Relaxed structures from a DFT study of these cases:
- an O vacancy with added 2 H near the interface of amorphous Al2O3 on amorphous InGaZnO4
- an O vacancy near the interface of amorphous Al2O3 on amorphous InGaZnO4

They can include metastable forms and reference structures, such as a clean host or a free molecule. Learned potentials proposed many of the starting structures, and made any amorphous part.

A periodic cell (Al52Ga20H2In20O157Zn20, charge +3, net moment 1 μB), relaxed in HSE06:
271
Lattice="11 0 0 0 11 0 0 0 25.6374" pbc="T T T"
Ga 8.251 3.691 0.023
O 7.551 9.393 0.225
O 0.271 9.94 0.199
In 2.587 3.977 0.455
O 5.708 7.16 0.628
Zn 3.454 0.61 0.692
Zn 6.718 0.01 0.78
In 9.405 9.116 1.05
O 5.772 3.197 1.143
O 9.011 5.198 1.077
Ga 5.684 5.284 1.058
In 3.61 7.518 1.078
O 1.44 7.751 1.136
In 0.024 6.169 1.188
O 3.838 5.394 1.305
Zn 0.029 2.973 1.522
O 0.19 1.039 1.638
O 9.052 3.061 1.608
O 2.981 2.246 1.686
O 3.297 9.947 1.706
Zn 1.434 9.675 1.784
O 0.889 4.536 2.227
O 5.767 0.319 2.449
O 9.647 7.503 2.506
O 8.728 10.598 2.463
Ga 5.821 2.159 2.579
O 6.403 5.588 2.837
Zn 8.42 5.832 2.952
Ga 10.304 0.329 3.056
O 4.316 7.764 3.079
O 0.356 9.766 3.437
Ga 2.878 2.104 3.491
Zn 8.888 2.94 3.579
In 4.213 9.949 3.567
O 1.099 6.771 3.738
O 7.194 2.131 3.797
O 4.642 2.74 3.909
Ga 10.729 7.982 3.929
Zn 5.016 4.755 3.977
Ga 1.364 4.931 4.004
In 7.343 10.955 4.157
O 1.628 3.081 4.337
O 9.349 4.641 4.272
Zn 2.923 7.165 4.298
In 6.026 7.411 4.302
O 2.915 0.514 4.445
O 10.086 1.509 4.448
O 5.965 9.467 4.532
O 3.241 5.229 4.606
O 7.9 6.986 5.018
Zn 1.471 10.137 5.027
O 2.955 8.921 5.116
Ga 5.84 2.537 5.503
O 6.243 4.35 5.538
O 8.732 10.118 5.48
Zn 0.218 2.952 5.658
O 10.646 8.187 5.713
O 6.691 1.006 5.971
O 0.919 4.97 5.969
In 8.323 5.113 5.976
O 5.024 6.938 6.12
In 9.732 0.587 6.464
Zn 2.971 1.003 6.531
In 2.857 4.166 6.456
O 4.293 2.489 6.617
In 8.678 8.309 6.573
Zn 0.354 6.653 6.72
O 0.72 10.794 6.675
In 3.905 8.451 6.927
O 9.848 2.637 7.048
O 1.67 2.486 7.077
Zn 5.703 5.5 7.337
O 4.199 10.584 7.288
O 9.453 6.414 7.366
O 1.783 7.854 7.579
In 6.471 10.933 7.698
O 7.539 4.489 7.813
O 7.103 8.919 7.82
Ga 0.82 9.434 7.908
O 4.083 4.596 8.105
O 8.514 0.52 8.207
In 8.186 2.644 8.58
Ga 4.508 2.767 8.568
O 6.177 1.964 8.682
In 0.352 2.911 8.66
O 10.139 9.188 8.659
Zn 8.676 5.584 8.999
O 4.239 8.513 9.02
O 5.976 6.26 9.198
Ga 3.951 10.446 9.167
O 2.032 9.917 9.29
O 3.476 1.343 9.437
O 9.662 3.882 9.638
Zn 2.372 7.881 9.571
O 10.999 1.17 9.691
In 6.325 8.263 9.65
O 5.778 10.485 9.801
O 1.849 3.718 9.861
In 9.385 0.012 10.081
Ga 10.002 8.004 10.101
Zn 1.678 0.515 10.237
Ga 4.754 5.355 10.191
O 0.57 7.095 10.198
O 8.403 7.077 10.247
O 4.662 3.519 10.416
Zn 6.231 1.345 10.605
O 8.184 1.672 10.639
O 3.225 6.442 10.662
In 1.352 5.38 10.96
Ga 3.063 2.807 11.06
O 9.835 9.399 11.363
In 9.466 3.041 11.702
O 2.144 1.409 11.838
O 5.448 5.957 11.929
O 5.878 8.525 11.929
O 3.32 9.302 11.854
Zn 7.6 6.234 11.959
Ga 4.242 7.521 11.967
O 5.19 1.238 12.215
O 0.145 4.26 12.207
Zn 4.947 10.338 12.369
O 2.822 4.127 12.487
O 8.21 4.492 12.468
O 10.134 1.268 12.766
Ga 9.831 8.765 13.115
Ga 0.922 1.089 13.162
O 8.27 7.707 13.185
Zn 4.418 4.938 13.303
Al 1.332 3.948 13.44
O 0.551 7.965 13.448
Ga 2.265 8.983 13.357
O 3.302 7.287 13.52
Ga 5.867 1.996 13.715
Ga 6.69 8.454 13.741
O 7.711 2.144 13.883
O 5.827 3.816 13.957
O 6.213 10.198 14.039
O 1.359 10.54 13.965
Al 7.674 3.988 14.072
O 1.064 2.499 14.312
O 1.275 5.23 14.594
O 9.504 9.819 14.567
In 9.177 0.932 14.743
Al 0.76 6.9 14.869
O 7.455 5.52 15.029
O 3.188 9.266 15.048
H 9.149 3.707 15.065
O 5.755 7.61 15.197
O 4.176 5.693 15.279
Al 3.774 7.57 15.341
O 5.21 1.419 15.38
O 10.199 7.06 15.665
Al 1.927 10.312 15.729
Al 6.097 10.897 15.66
H 0.32 4.654 15.81
Al 5.843 5.624 15.833
O 2.932 3.388 15.873
Al 2.607 5.141 15.97
O 2.117 6.998 15.969
Al 1.229 2.415 16.13
Al 9.809 8.851 16.053
O 7.745 0.192 16.225
Al 8.579 6.374 16.156
O 2.124 0.921 16.32
O 10.371 1.759 16.285
Al 4.462 2.7 16.445
O 8.184 8.156 16.379
O 0.437 9.513 16.407
O 0.315 4.05 16.569
Al 9.584 3.318 16.84
O 5.653 4.04 16.776
O 5.499 9.719 16.796
Al 6.484 8.183 16.943
O 8.802 4.962 17.235
O 7.901 2.634 17.313
O 6.652 6.336 17.346
O 4.094 7.632 17.318
Al 7.165 4.177 17.686
O 2.67 10.051 17.664
Al 7.82 0.968 17.813
O 2.469 5.178 17.753
O 4.176 1.842 17.945
Al 4.189 9.285 17.881
O 1.382 2.451 18.1
Al 0.92 9.46 18.14
Al 2.523 0.944 18.177
Al 2.733 6.846 18.229
Al 1.122 4.244 18.53
O 1.331 7.823 18.6
O 10.156 8.964 18.615
O 6.395 0.415 18.699
O 10.069 3.292 18.654
O 6.725 8.438 18.724
O 9.28 0.656 18.76
O 0.828 0.103 18.888
Al 10.809 1.689 18.869
O 0.026 5.578 18.939
Al 7.163 6.719 19.145
Al 9.369 4.902 19.306
O 8.891 6.701 19.325
Al 10.649 7.295 19.297
O 7.369 4.629 19.372
Al 5.006 1.387 19.48
O 4.526 9.281 19.652
Al 9.443 10.163 19.695
Al 6.345 9.875 19.846
O 3.291 0.728 19.907
O 3.471 6.668 19.862
O 1.907 4.141 20.236
O 5.854 2.726 20.423
O 5.927 6.327 20.359
O 0.429 1.809 20.567
O 7.958 10.096 20.556
Al 4.811 7.684 20.716
Al 0.945 0.084 20.787
Al 6.058 4.56 20.771
O 1.995 9.633 20.85
O 5.531 0.262 20.954
Al 2.932 5.406 20.957
O 0.026 7.373 21.021
Al 3.69 10.3 21.013
O 9.647 4.66 21.079
O 10.399 10.29 21.122
Al 1.343 2.97 21.444
O 6.177 8.7 21.464
O 4.335 4.516 21.632
Al 6.467 1.618 21.733
Al 0.063 5.7 21.849
Al 1.597 8.067 21.757
O 3.614 8.246 21.974
O 1.862 6.246 22.06
O 8.146 2.14 22.199
Al 7.578 9.484 22.161
Al 8.686 3.881 22.325
O 7.091 4.707 22.289
O 2.696 2.352 22.45
O 0.986 0.309 22.598
O 0.566 3.996 22.589
O 3.817 10.843 22.814
Al 4.107 3.293 22.895
Al 10.581 10.127 22.896
O 9.046 8.976 23.014
O 7.053 0.002 23.122
O 5.539 2.245 23.129
Al 2.436 0.808 23.323
O 10.155 5.959 23.335
O 0.721 8.729 23.29
O 5.054 6.461 23.584
Al 4.15 7.915 23.606
Al 6.569 5.708 23.662
Al 5.323 10.805 23.749
Al 8.365 1.23 23.752
Al 9.373 7.404 23.821
O 9.222 3.677 24.048
O 9.882 0.405 24.142
Al 10.99 4.148 24.223
O 7.641 7.057 24.168
O 5.401 9.094 24.218
O 4.038 3.42 24.66
O 2.868 8.093 24.782
O 2.075 0.663 24.994
Al 5.661 2.572 25.03
Al 1.064 8.391 25.025
O 7.476 1.936 25.137
O 6.646 4.593 25.078
Al 6.578 8.129 25.132
O 0.361 2.654 25.227
O 5.17 0.742 25.275
O 1.039 5.151 25.255
O 10.252 7.671 25.348
Al 0.32 0.816 25.41
